Relaxed point defects in GeSn2PbTe4 (R3m)

Each is one defect in a periodic cell, named by the atoms that it adds and removes. Nearby atoms may have rearranged, and its site needn't be the most stable one. Unless it was free, the lattice is the bulk crystal's, which may come from another functional.

Pb in place of one Te atom (Ge7Pb8Sn14Te27, charge +2), loosely relaxed in r2SCAN+rVV10:
56
Lattice="-11.0445 -3.8259 0 -8.8356 7.6518 0 -2.2089 -1.2753 -14.7261" pbc="T T T"
Te -19.931 1.355 -13.357
Te -15.506 1.405 -13.364
Te -13.26 -2.46 -13.315
Te -8.858 -2.461 -13.284
Te -11.043 1.361 -13.292
Te -6.627 1.368 -13.296
Te -13.312 5.203 -13.316
Sn -13.249 -0.06 -11.353
Sn -17.6 -0.037 -11.39
Sn -15.418 3.737 -11.377
Sn -11.028 -3.925 -11.332
Sn -8.811 -0.074 -11.332
Sn -4.387 -0.1 -11.343
Sn -11.026 3.764 -11.347
Te -8.812 2.698 -9.671
Te -15.492 -1.166 -9.636
Te -11.082 -1.16 -9.608
Te -6.628 -1.199 -9.635
Te -17.664 2.679 -9.634
Te -13.225 2.671 -9.574
Te -11.044 6.492 -9.626
Pb -13.261 -2.551 -7.48
Pb -15.451 1.24 -7.506
Pb -6.601 1.205 -7.523
Pb -11.011 1.253 -7.547
Pb -8.822 5.059 -7.537
Pb -8.915 -2.627 -7.44
Pb -13.288 5.097 -7.446
Te -13.231 0.15 -5.659
Te -6.63 3.93 -5.659
Te -11.16 -3.753 -5.597
Te -4.443 0.13 -5.644
Te -15.522 3.954 -5.643
Te -11.057 3.953 -5.623
Te -8.716 0.001 -5.525
Sn -11.084 -1.382 -3.673
Sn -6.678 -1.367 -3.662
Sn -17.649 2.443 -3.681
Sn -8.816 2.502 -3.674
Sn -4.406 2.469 -3.66
Sn -13.202 2.572 -3.608
Sn -11.085 6.152 -3.592
Te -11.054 1.337 -1.974
Te -8.851 5.196 -1.951
Te -8.872 -2.447 -1.946
Te -15.513 1.363 -1.915
Te -6.653 1.393 -1.926
Te -2.219 1.369 -1.915
Pb -13.2 5.087 -1.616
Ge -13.187 -0.203 -0.153
Ge -10.939 3.51 -0.199
Ge -15.547 3.659 -0.179
Ge -8.778 -0.211 -0.125
Ge -4.469 -0.122 -0.065
Ge -6.518 3.651 -0.122
Ge -8.89 7.5 -0.149

Pb in place of one Te atom (Ge7Pb8Sn14Te27, charge +4), relaxed in r2SCAN+rVV10:
56
Lattice="-11.0445 -3.8259 0 -8.8356 7.6518 0 -2.2089 -1.2753 -14.7261" pbc="T T T"
Pb -13.251 5.053 -14.699
Te -19.764 1.332 -13.353
Te -13.218 -2.54 -13.345
Te -8.95 -2.485 -13.312
Te -15.496 1.136 -13.306
Te -11.062 1.211 -13.335
Te -6.746 1.363 -13.338
Sn -4.405 -0.105 -11.307
Sn -13.177 0.006 -11.267
Sn -15.376 3.789 -11.291
Sn -11.095 3.87 -11.318
Sn -11.047 -3.8 -11.212
Sn -17.664 -0.009 -11.226
Sn -8.819 -0.046 -11.246
Te -15.489 -1.431 -9.725
Te -17.571 2.612 -9.689
Te -8.973 2.68 -9.653
Te -11.051 -1.252 -9.57
Te -6.655 -1.285 -9.576
Te -13.267 2.543 -9.61
Te -11.063 6.402 -9.58
Pb -13.236 -2.479 -7.429
Pb -8.806 -2.549 -7.41
Pb -15.457 1.269 -7.381
Pb -11.022 1.258 -7.403
Pb -6.676 1.255 -7.439
Pb -13.256 5.115 -7.432
Pb -8.784 5.098 -7.379
Te -4.447 0.046 -5.672
Te -15.478 3.815 -5.653
Te -11.082 -3.759 -5.632
Te -8.869 -0.012 -5.605
Te -13.264 0.062 -5.63
Te -6.635 3.826 -5.63
Te -11.013 3.866 -5.627
Sn -6.488 -1.206 -3.71
Sn -8.93 2.614 -3.656
Sn -11.046 6.346 -3.722
Sn -11.048 -1.386 -3.611
Sn -17.636 2.528 -3.628
Sn -13.264 2.558 -3.627
Sn -4.378 2.571 -3.617
Te -13.263 5.125 -1.969
Te -8.898 5.111 -1.988
Te -8.841 -2.531 -1.932
Te -15.488 1.317 -1.902
Te -11.089 1.324 -1.907
Te -6.598 1.273 -1.925
Te -2.238 1.278 -1.942
Ge -10.574 -3.6 -0.084
Ge -13.251 -0.184 -0.067
Ge -15.29 3.698 -0.081
Ge -6.591 3.964 -0.089
Ge -8.822 -0.028 -0.025
Ge -4.886 0.269 -0.027
Ge -11.052 3.309 0.001

Pb in place of one Te atom (Ge7Pb8Sn14Te27, charge -2), loosely relaxed in r2SCAN+rVV10:
56
Lattice="-11.0445 -3.8259 0 -8.8356 7.6518 0 -2.2089 -1.2753 -14.7261" pbc="T T T"
Ge -13.179 2.492 -14.686
Te -13.268 -2.479 -13.305
Te -8.842 -2.491 -13.328
Te -19.892 1.329 -13.313
Te -15.49 1.324 -13.335
Te -11.054 1.331 -13.296
Te -6.639 1.342 -13.328
Pb -13.24 5.082 -13.323
Sn -4.394 -0.276 -11.431
Sn -15.312 3.775 -11.427
Sn -11.114 3.779 -11.389
Sn -10.996 -3.925 -11.331
Sn -17.656 -0.09 -11.302
Sn -13.24 -0.102 -11.332
Sn -8.809 -0.062 -11.326
Te -15.483 -1.176 -9.59
Te -11.072 -1.178 -9.626
Te -6.665 -1.183 -9.612
Te -8.858 2.643 -9.618
Te -17.678 2.675 -9.62
Te -13.28 2.654 -9.579
Te -11.068 6.474 -9.623
Pb -13.264 -2.571 -7.48
Pb -8.83 -2.578 -7.469
Pb -15.47 1.232 -7.527
Pb -11.031 1.271 -7.488
Pb -6.653 1.275 -7.515
Pb -13.25 5.103 -7.493
Pb -8.801 5.106 -7.53
Te -11.086 -3.725 -5.671
Te -13.278 0.117 -5.671
Te -8.87 0.119 -5.664
Te -4.457 0.135 -5.662
Te -11.074 3.947 -5.687
Te -6.651 3.942 -5.652
Te -15.473 3.955 -5.663
Sn -17.681 2.497 -3.655
Sn -4.405 2.488 -3.654
Sn -11.037 6.323 -3.653
Sn -11.045 -1.286 -3.613
Sn -6.644 -1.347 -3.638
Sn -13.216 2.498 -3.632
Sn -8.841 2.492 -3.627
Te -8.866 -2.457 -1.925
Te -11.074 1.345 -1.934
Te -15.499 1.379 -1.937
Te -6.677 1.382 -1.941
Te -2.253 1.378 -1.946
Te -13.304 5.197 -1.948
Te -8.865 5.195 -1.948
Ge -13.167 -0.176 -0.117
Ge -8.766 -0.203 -0.116
Ge -4.327 -0.227 -0.069
Ge -15.406 3.641 -0.117
Ge -6.545 3.614 -0.12
Ge -8.798 7.403 -0.03

Pb in place of one Te atom (Ge7Pb8Sn14Te27, charge +1, atomic moments summing to 0.6 μB), relaxed in r2SCAN+rVV10:
56
Lattice="-11.0445 -3.8259 0 -8.8356 7.6518 0 -2.2089 -1.2753 -14.7261" pbc="T T T"
Te -19.933 1.374 -13.356
Te -15.497 1.392 -13.35
Te -13.265 -2.482 -13.325
Te -8.849 -2.463 -13.294
Te -11.031 1.355 -13.283
Te -6.63 1.384 -13.29
Te -13.314 5.199 -13.313
Sn -13.249 -0.086 -11.364
Sn -17.633 -0.044 -11.394
Sn -15.427 3.726 -11.372
Sn -11.016 3.768 -11.351
Sn -11.032 -3.928 -11.333
Sn -8.809 -0.085 -11.343
Sn -4.398 -0.098 -11.339
Te -15.495 -1.157 -9.63
Te -11.075 -1.165 -9.627
Te -6.639 -1.181 -9.602
Te -17.668 2.688 -9.62
Te -13.232 2.654 -9.587
Te -8.834 2.698 -9.648
Te -11.068 6.501 -9.606
Pb -8.908 -2.615 -7.466
Pb -13.245 -2.536 -7.475
Pb -15.451 1.243 -7.504
Pb -11.033 1.243 -7.539
Pb -6.602 1.226 -7.52
Pb -13.269 5.079 -7.468
Pb -8.824 5.071 -7.523
Te -4.438 0.13 -5.661
Te -13.235 0.152 -5.658
Te -11.048 3.932 -5.652
Te -6.636 3.947 -5.653
Te -15.52 3.957 -5.657
Te -11.142 -3.737 -5.608
Te -8.708 0.018 -5.519
Sn -11.073 -1.378 -3.667
Sn -17.66 2.453 -3.682
Sn -8.829 2.497 -3.665
Sn -4.404 2.462 -3.675
Sn -6.66 -1.396 -3.64
Sn -13.223 2.581 -3.577
Sn -11.1 6.184 -3.601
Te -8.874 5.204 -1.954
Te -8.866 -2.448 -1.941
Te -15.508 1.36 -1.923
Te -11.062 1.351 -1.939
Te -6.654 1.389 -1.931
Te -2.228 1.367 -1.917
Pb -13.19 5.102 -1.668
Ge -10.948 3.522 -0.163
Ge -15.482 3.634 -0.203
Ge -13.196 -0.21 -0.136
Ge -8.772 -0.213 -0.125
Ge -4.429 -0.137 -0.118
Ge -6.528 3.651 -0.109
Ge -8.885 7.472 -0.134

Sn in place of one Te atom (Ge7Pb7Sn15Te27, charge +2), relaxed in r2SCAN+rVV10:
56
Lattice="-11.0445 -3.8259 0 -8.8356 7.6518 0 -2.2089 -1.2753 -14.7261" pbc="T T T"
Te -19.927 1.349 -13.359
Te -15.521 1.378 -13.356
Te -13.258 -2.46 -13.326
Te -8.841 -2.464 -13.318
Te -11.066 1.372 -13.315
Te -6.632 1.371 -13.295
Te -13.306 5.185 -13.32
Sn -11.004 -3.933 -11.351
Sn -17.606 -0.06 -11.377
Sn -8.823 -0.064 -11.375
Sn -4.391 -0.093 -11.357
Sn -15.411 3.738 -11.351
Sn -11.019 3.756 -11.37
Sn -13.229 -0.056 -11.332
Te -6.641 -1.19 -9.656
Te -8.821 2.684 -9.679
Te -11.026 6.494 -9.662
Te -15.481 -1.173 -9.631
Te -11.073 -1.162 -9.616
Te -17.659 2.666 -9.646
Te -13.235 2.67 -9.593
Pb -13.269 -2.557 -7.465
Pb -10.973 1.241 -7.494
Pb -6.602 1.212 -7.51
Pb -15.446 1.261 -7.495
Pb -8.836 5.063 -7.524
Pb -8.912 -2.623 -7.423
Pb -13.285 5.095 -7.447
Te -13.231 0.142 -5.659
Te -6.638 3.937 -5.663
Te -11.157 -3.751 -5.598
Te -8.75 0.01 -5.56
Te -4.448 0.12 -5.63
Te -15.516 3.974 -5.629
Te -11.071 3.983 -5.605
Sn -11.076 -1.371 -3.686
Sn -17.655 2.457 -3.686
Sn -8.826 2.495 -3.685
Sn -4.395 2.473 -3.678
Sn -13.231 2.592 -3.564
Sn -6.589 -1.408 -3.526
Sn -11.115 6.155 -3.502
Te -8.863 -2.432 -1.957
Te -11.071 1.35 -1.964
Te -8.845 5.198 -1.951
Te -15.513 1.362 -1.919
Te -6.65 1.379 -1.946
Te -2.219 1.358 -1.931
Sn -13.24 5.079 -1.694
Ge -11.039 3.58 -0.209
Ge -15.465 3.667 -0.197
Ge -13.185 -0.201 -0.138
Ge -8.766 -0.182 -0.128
Ge -4.439 -0.203 -0.142
Ge -6.543 3.647 -0.09
Ge -8.895 7.491 -0.117

Sn in place of one Te atom (Ge7Pb7Sn15Te27, charge +4), relaxed in r2SCAN+rVV10:
56
Lattice="-11.0445 -3.8259 0 -8.8356 7.6518 0 -2.2089 -1.2753 -14.7261" pbc="T T T"
Ge -13.26 2.068 -14.702
Te -13.232 -2.551 -13.343
Te -8.938 -2.49 -13.309
Te -15.498 1.151 -13.306
Te -11.061 1.222 -13.331
Te -19.777 1.326 -13.35
Te -6.728 1.347 -13.335
Sn -4.402 -0.067 -11.29
Sn -13.179 0.01 -11.266
Sn -15.4 3.777 -11.294
Sn -11.079 3.861 -11.327
Sn -11.042 -3.806 -11.214
Sn -17.663 -0.012 -11.224
Sn -8.817 -0.045 -11.245
Te -15.493 -1.4 -9.698
Te -17.583 2.603 -9.67
Te -11.052 -1.25 -9.568
Te -6.658 -1.282 -9.575
Te -13.264 2.547 -9.613
Te -8.963 2.677 -9.64
Te -11.058 6.401 -9.575
Pb -13.234 -2.481 -7.431
Pb -8.798 -2.544 -7.413
Pb -11.031 1.249 -7.411
Pb -15.454 1.27 -7.381
Pb -6.685 1.265 -7.444
Pb -13.252 5.12 -7.433
Pb -8.778 5.099 -7.37
Te -4.457 0.053 -5.673
Te -11.074 -3.744 -5.624
Te -8.874 -0.005 -5.594
Te -13.265 0.061 -5.626
Te -15.476 3.82 -5.647
Te -6.628 3.827 -5.625
Te -11.007 3.852 -5.627
Sn -11.05 6.351 -3.778
Sn -6.51 -1.187 -3.713
Sn -11.053 -1.373 -3.595
Sn -13.255 2.544 -3.625
Sn -17.619 2.551 -3.635
Sn -8.917 2.595 -3.646
Sn -4.389 2.569 -3.612
Te -13.252 5.138 -1.967
Te -8.91 5.129 -1.996
Te -8.864 -2.536 -1.919
Te -15.489 1.322 -1.902
Te -11.083 1.346 -1.894
Te -6.585 1.265 -1.915
Te -2.243 1.258 -1.932
Ge -10.626 -3.63 -0.072
Ge -13.254 -0.188 -0.063
Ge -15.304 3.706 -0.076
Ge -6.575 3.951 -0.081
Sn -11.037 6.271 -0.138
Ge -8.821 -0.038 -0.021
Ge -4.835 0.228 -0.028

Sn in place of one Te atom (Ge7Pb7Sn15Te27, charge -2), loosely relaxed in r2SCAN+rVV10:
56
Lattice="-11.0445 -3.8259 0 -8.8356 7.6518 0 -2.2089 -1.2753 -14.7261" pbc="T T T"
Ge -13.181 2.552 -14.657
Te -13.275 -2.49 -13.309
Te -8.834 -2.495 -13.327
Te -19.91 1.329 -13.313
Te -15.486 1.337 -13.331
Te -11.058 1.337 -13.299
Te -6.634 1.335 -13.323
Sn -13.242 5.072 -13.301
Sn -4.391 -0.299 -11.458
Sn -15.302 3.785 -11.439
Sn -11.127 3.788 -11.413
Sn -10.989 -3.93 -11.334
Sn -17.661 -0.084 -11.295
Sn -13.242 -0.108 -11.334
Sn -8.811 -0.056 -11.327
Te -15.485 -1.171 -9.588
Te -11.072 -1.178 -9.627
Te -6.661 -1.183 -9.626
Te -8.865 2.641 -9.617
Te -17.677 2.67 -9.614
Te -13.277 2.654 -9.593
Te -11.071 6.464 -9.642
Pb -13.263 -2.573 -7.485
Pb -8.827 -2.579 -7.471
Pb -15.465 1.236 -7.528
Pb -11.03 1.268 -7.488
Pb -6.658 1.281 -7.525
Pb -13.254 5.103 -7.496
Pb -8.803 5.109 -7.537
Te -11.082 -3.724 -5.675
Te -13.278 0.112 -5.674
Te -8.867 0.117 -5.661
Te -4.458 0.142 -5.672
Te -11.077 3.946 -5.689
Te -6.653 3.945 -5.66
Te -15.474 3.954 -5.662
Sn -4.404 2.486 -3.651
Sn -11.038 6.319 -3.662
Sn -11.045 -1.276 -3.609
Sn -6.636 -1.341 -3.632
Sn -17.683 2.502 -3.647
Sn -13.213 2.494 -3.627
Sn -8.848 2.493 -3.63
Te -8.855 -2.448 -1.931
Te -11.073 1.337 -1.934
Te -15.503 1.375 -1.933
Te -6.68 1.381 -1.943
Te -2.252 1.373 -1.935
Te -13.293 5.189 -1.939
Te -8.872 5.198 -1.944
Ge -13.166 -0.178 -0.118
Ge -8.756 -0.209 -0.117
Ge -15.406 3.647 -0.114
Ge -6.541 3.61 -0.114
Ge -4.269 -0.244 -0.044
Ge -8.86 7.389 0

Sn in place of one Te atom (Ge7Pb7Sn15Te27, charge +1, atomic moments summing to 0.6 μB), relaxed in r2SCAN+rVV10:
56
Lattice="-11.0445 -3.8259 0 -8.8356 7.6518 0 -2.2089 -1.2753 -14.7261" pbc="T T T"
Te -19.925 1.362 -13.367
Te -13.267 -2.488 -13.331
Te -8.841 -2.47 -13.32
Te -15.505 1.373 -13.343
Te -11.049 1.364 -13.311
Te -6.639 1.381 -13.287
Te -13.298 5.186 -13.317
Sn -17.635 -0.055 -11.383
Sn -8.825 -0.075 -11.373
Sn -11.008 3.76 -11.365
Sn -11.018 -3.934 -11.339
Sn -13.226 -0.084 -11.343
Sn -4.408 -0.092 -11.345
Sn -15.415 3.734 -11.346
Te -8.835 2.678 -9.663
Te -15.485 -1.163 -9.635
Te -11.064 -1.174 -9.631
Te -6.653 -1.173 -9.632
Te -17.665 2.682 -9.626
Te -13.243 2.658 -9.608
Te -11.062 6.502 -9.633
Pb -13.261 -2.535 -7.462
Pb -10.998 1.238 -7.495
Pb -6.608 1.224 -7.51
Pb -15.446 1.271 -7.489
Pb -13.27 5.077 -7.476
Pb -8.841 5.071 -7.516
Pb -8.906 -2.603 -7.436
Te -6.646 3.948 -5.658
Te -11.148 -3.737 -5.602
Te -8.772 0.057 -5.584
Te -4.449 0.126 -5.645
Te -13.241 0.153 -5.648
Te -15.511 3.978 -5.63
Te -11.062 3.954 -5.633
Sn -11.056 -1.365 -3.678
Sn -17.661 2.467 -3.681
Sn -8.835 2.48 -3.679
Sn -4.392 2.468 -3.681
Sn -6.55 -1.431 -3.491
Sn -13.234 2.598 -3.536
Sn -11.135 6.181 -3.534
Te -6.656 1.366 -1.955
Te -8.866 5.192 -1.957
Te -8.853 -2.437 -1.949
Te -15.507 1.364 -1.927
Te -11.072 1.357 -1.942
Te -2.226 1.362 -1.934
Sn -13.216 5.09 -1.728
Ge -4.408 -0.223 -0.167
Ge -11.035 3.591 -0.199
Ge -15.398 3.654 -0.223
Ge -13.197 -0.21 -0.13
Ge -8.765 -0.194 -0.124
Ge -6.559 3.638 -0.082
Ge -8.879 7.462 -0.122

Ge in place of one Te atom (Ge8Pb7Sn14Te27, charge -2), loosely relaxed in r2SCAN+rVV10:
56
Lattice="-11.0445 -3.8259 0 -8.8356 7.6518 0 -2.2089 -1.2753 -14.7261" pbc="T T T"
Ge -6.325 -1.593 -14.696
Ge -11.206 6.052 -14.66
Ge -13.192 2.648 -14.614
Te -13.283 -2.497 -13.301
Te -8.822 -2.492 -13.327
Te -19.936 1.333 -13.312
Te -11.063 1.35 -13.305
Te -6.624 1.334 -13.314
Te -15.482 1.352 -13.328
Ge -13.24 5.04 -13.296
Sn -4.394 -0.4 -11.569
Sn -15.26 3.817 -11.485
Sn -11.169 3.813 -11.46
Sn -10.978 -3.935 -11.347
Sn -17.665 -0.083 -11.303
Sn -13.246 -0.12 -11.337
Sn -8.815 -0.051 -11.329
Te -11.085 6.476 -9.659
Te -15.485 -1.182 -9.597
Te -11.069 -1.174 -9.621
Te -6.654 -1.174 -9.635
Te -17.65 2.683 -9.636
Te -13.277 2.657 -9.601
Te -8.888 2.659 -9.635
Pb -8.808 5.124 -7.562
Pb -13.269 -2.566 -7.485
Pb -8.815 -2.582 -7.479
Pb -15.468 1.227 -7.536
Pb -11.03 1.264 -7.488
Pb -6.664 1.287 -7.538
Pb -13.257 5.104 -7.505
Te -11.076 -3.707 -5.666
Te -13.28 0.113 -5.671
Te -8.866 0.118 -5.653
Te -4.469 0.148 -5.68
Te -15.475 3.951 -5.657
Te -11.073 3.95 -5.696
Te -6.66 3.953 -5.665
Sn -11.033 6.318 -3.675
Sn -11.048 -1.265 -3.603
Sn -6.638 -1.346 -3.619
Sn -17.684 2.505 -3.645
Sn -13.212 2.497 -3.613
Sn -8.848 2.491 -3.624
Sn -4.403 2.481 -3.641
Te -8.867 -2.45 -1.92
Te -15.504 1.377 -1.928
Te -11.074 1.362 -1.908
Te -6.664 1.366 -1.92
Te -2.248 1.372 -1.919
Te -13.278 5.183 -1.925
Te -8.884 5.2 -1.935
Ge -13.16 -0.174 -0.116
Ge -8.754 -0.215 -0.113
Ge -6.531 3.603 -0.102
Ge -15.405 3.655 -0.107

Te in place of one Pb atom (Ge7Pb6Sn14Te29, charge +2), loosely relaxed in r2SCAN+rVV10:
56
Lattice="-11.0445 -3.8259 0 -8.8356 7.6518 0 -2.2089 -1.2753 -14.7261" pbc="T T T"
Te -15.493 1.335 -13.357
Te -8.871 -2.501 -13.31
Te -13.276 -2.415 -13.285
Te -19.895 1.333 -13.32
Te -11.012 1.32 -13.338
Te -6.645 1.324 -13.33
Te -13.255 5.145 -13.33
Sn -11.059 -3.942 -11.329
Sn -17.643 -0.122 -11.334
Sn -8.775 -0.124 -11.289
Sn -4.391 -0.126 -11.338
Sn -15.436 3.744 -11.349
Sn -10.997 3.721 -11.334
Sn -13.243 -0.044 -11.234
Te -17.701 2.647 -9.655
Te -15.482 -1.194 -9.598
Te -11.066 -1.191 -9.593
Te -6.591 -1.214 -9.572
Te -8.847 2.627 -9.619
Te -13.277 2.701 -9.589
Te -11.094 6.434 -9.612
Pb -8.794 5.104 -7.562
Pb -13.265 -2.632 -7.47
Pb -8.859 -2.58 -7.521
Pb -15.457 1.222 -7.497
Pb -11.046 1.22 -7.519
Pb -6.637 1.226 -7.458
Te -13.231 4.937 -7.214
Te -11.069 -3.724 -5.672
Te -13.278 0.1 -5.677
Te -8.885 0.116 -5.656
Te -11.061 3.938 -5.651
Te -6.662 3.959 -5.663
Te -4.464 0.111 -5.591
Te -15.513 3.928 -5.618
Sn -11.045 -1.369 -3.668
Sn -8.872 2.47 -3.684
Sn -4.414 2.48 -3.68
Sn -6.635 -1.313 -3.59
Sn -13.235 2.442 -3.636
Sn -17.647 2.476 -3.65
Sn -11.042 6.393 -3.584
Te -15.472 1.369 -1.958
Te -6.696 1.402 -2.001
Te -8.877 -2.458 -1.929
Te -11.063 1.344 -1.932
Te -2.293 1.397 -1.94
Te -13.297 5.192 -1.914
Te -8.845 5.235 -1.93
Ge -8.804 -0.19 -0.087
Ge -4.34 -0.205 -0.089
Ge -13.198 -0.149 -0.077
Ge -10.952 3.581 -0.108
Ge -6.57 3.635 -0.085
Ge -15.406 3.663 -0.125
Ge -8.743 7.479 -0.093

Te in place of one Pb atom (Ge7Pb6Sn14Te29, charge -2), relaxed in r2SCAN+rVV10:
56
Lattice="-11.0445 -3.8259 0 -8.8356 7.6518 0 -2.2089 -1.2753 -14.7261" pbc="T T T"
Te -13.277 -2.557 -13.354
Te -8.92 -2.486 -13.263
Te -15.462 1.313 -13.325
Te -11.079 1.308 -13.341
Te -19.9 1.38 -13.278
Te -6.67 1.375 -13.282
Te -13.274 5.18 -13.34
Sn -8.816 -0.075 -11.391
Sn -4.463 -0.105 -11.419
Sn -11.036 3.721 -11.386
Sn -15.453 3.752 -11.402
Sn -11.09 -3.95 -11.303
Sn -17.659 -0.085 -11.328
Sn -13.22 -0.024 -11.334
Te -13.295 2.512 -9.778
Te -6.716 -1.181 -9.705
Te -15.486 -1.153 -9.571
Te -17.73 2.657 -9.581
Te -8.856 2.654 -9.564
Te -11.222 6.396 -9.57
Te -11.1 -1.141 -9.522
Te -13.226 5.123 -7.609
Pb -13.267 -2.643 -7.475
Pb -8.788 -2.55 -7.525
Pb -6.537 1.156 -7.469
Pb -15.457 1.296 -7.525
Pb -11.104 1.32 -7.514
Pb -8.92 5.036 -7.467
Te -11.036 -3.71 -5.66
Te -13.307 0.118 -5.66
Te -8.887 0.135 -5.706
Te -6.65 3.937 -5.713
Te -15.299 4.059 -5.738
Te -4.411 0.164 -5.423
Te -10.942 3.837 -5.378
Sn -11.029 -1.352 -3.674
Sn -6.582 -1.306 -3.686
Sn -17.573 2.492 -3.656
Sn -13.212 2.462 -3.666
Sn -8.866 2.539 -3.704
Sn -11.001 6.266 -3.653
Sn -4.439 2.47 -3.608
Te -8.869 -2.453 -1.938
Te -11.054 1.344 -1.896
Te -2.23 1.367 -1.895
Te -13.29 5.206 -1.881
Te -8.756 5.199 -1.927
Te -6.597 1.315 -1.773
Te -15.487 1.409 -1.838
Ge -4.477 -0.152 -0.174
Ge -6.589 3.643 -0.157
Ge -13.185 -0.228 -0.119
Ge -8.778 -0.153 -0.14
Ge -15.375 3.633 -0.101
Ge -10.981 3.62 -0.127
Ge -19.812 3.757 -0.106

Te in place of one Pb atom (Ge7Pb6Sn14Te29, charge -4), relaxed in r2SCAN+rVV10:
56
Lattice="-11.0445 -3.8259 0 -8.8356 7.6518 0 -2.2089 -1.2753 -14.7261" pbc="T T T"
Te -13.218 -2.712 -13.437
Te -8.864 -2.459 -13.303
Te -11.054 1.241 -13.295
Te -19.889 1.331 -13.32
Te -15.557 1.267 -13.301
Te -13.29 5.193 -13.264
Te -6.654 1.358 -13.246
Sn -13.208 -0.275 -11.471
Sn -15.477 3.785 -11.529
Sn -11.05 3.781 -11.483
Sn -8.734 -0.097 -11.305
Sn -17.633 -0.043 -11.279
Sn -4.394 -0.009 -11.335
Sn -11.066 -3.814 -11.165
Te -13.298 2.287 -10.161
Te -6.603 -1.228 -9.608
Te -11.093 6.476 -9.601
Te -15.485 -1.153 -9.512
Te -11.072 -1.172 -9.525
Te -17.702 2.623 -9.489
Te -8.916 2.645 -9.545
Pb -15.134 1.808 -7.561
Pb -11.427 1.828 -7.59
Te -13.282 4.319 -7.607
Pb -13.266 -2.566 -7.521
Pb -6.627 1.248 -7.506
Pb -8.844 5.05 -7.458
Pb -8.728 -2.548 -7.395
Te -11.059 -3.717 -5.692
Te -8.965 0.153 -5.701
Te -6.551 3.99 -5.706
Te -4.415 -0.013 -5.63
Te -13.3 0.149 -5.557
Te -10.863 3.87 -5.255
Te -15.68 3.851 -5.201
Sn -4.395 2.397 -3.779
Sn -11.014 -1.287 -3.719
Sn -6.665 -1.221 -3.697
Sn -8.722 2.563 -3.737
Sn -17.703 2.452 -3.633
Sn -13.224 2.476 -3.577
Sn -11.079 6.303 -3.572
Te -8.889 -2.47 -1.912
Te -10.989 1.301 -1.86
Te -2.235 1.374 -1.916
Te -13.336 5.246 -1.879
Te -15.53 1.3 -1.845
Te -6.557 1.314 -1.759
Te -8.938 5.008 -1.751
Ge -8.733 -0.142 -0.221
Ge -4.517 -0.048 -0.155
Ge -10.873 3.632 -0.164
Ge -13.169 -0.245 -0.128
Ge -15.422 3.587 -0.125
Ge -6.598 3.734 -0.119
Ge -8.732 7.533 -0.139

Te in place of one Sn atom (Ge7Pb7Sn13Te29, charge +2), loosely relaxed in r2SCAN+rVV10:
56
Lattice="-11.0445 -3.8259 0 -8.8356 7.6518 0 -2.2089 -1.2753 -14.7261" pbc="T T T"
Te -13.287 -2.481 -13.356
Te -8.831 -2.483 -13.36
Te -6.653 1.343 -13.36
Te -15.476 1.337 -13.348
Te -11.067 1.323 -13.342
Te -19.909 1.38 -13.331
Te -13.27 5.174 -13.303
Sn -10.993 -3.873 -11.311
Sn -17.654 -0.072 -11.31
Sn -13.23 -0.067 -11.324
Sn -8.836 -0.1 -11.348
Sn -4.405 -0.099 -11.32
Sn -10.995 3.717 -11.342
Sn -15.443 3.759 -11.343
Te -13.281 2.642 -9.665
Te -15.477 -1.185 -9.64
Te -6.672 -1.185 -9.629
Te -11.078 -1.138 -9.609
Te -17.693 2.644 -9.625
Te -8.826 2.637 -9.646
Te -11.063 6.465 -9.638
Pb -13.232 -2.595 -7.493
Pb -8.864 -2.574 -7.48
Pb -15.453 1.228 -7.48
Pb -13.25 5.083 -7.521
Pb -8.822 5.056 -7.496
Pb -6.596 1.237 -7.446
Pb -11.048 1.271 -7.416
Te -11.083 -3.736 -5.668
Te -15.505 3.928 -5.698
Te -11.09 3.909 -5.707
Te -6.641 3.927 -5.65
Te -13.278 0.113 -5.632
Te -8.843 0.112 -5.631
Te -4.396 0.099 -5.621
Sn -11.037 -1.375 -3.657
Sn -6.65 -1.338 -3.711
Sn -17.625 2.531 -3.736
Sn -13.243 2.478 -3.663
Sn -8.854 2.49 -3.691
Sn -4.412 2.477 -3.639
Te -11.04 6.2 -3.399
Te -8.861 -2.462 -1.955
Te -15.51 1.388 -1.969
Te -11.087 1.358 -1.956
Te -6.698 1.371 -1.97
Te -2.247 1.403 -1.875
Te -13.327 5.182 -1.862
Te -8.86 5.204 -1.889
Ge -13.186 -0.157 -0.101
Ge -8.745 -0.189 -0.14
Ge -15.437 3.585 -0.117
Ge -10.995 3.583 -0.128
Ge -6.581 3.591 -0.135
Ge -19.831 3.777 -0.055
Ge -4.325 -0.106 -0.037
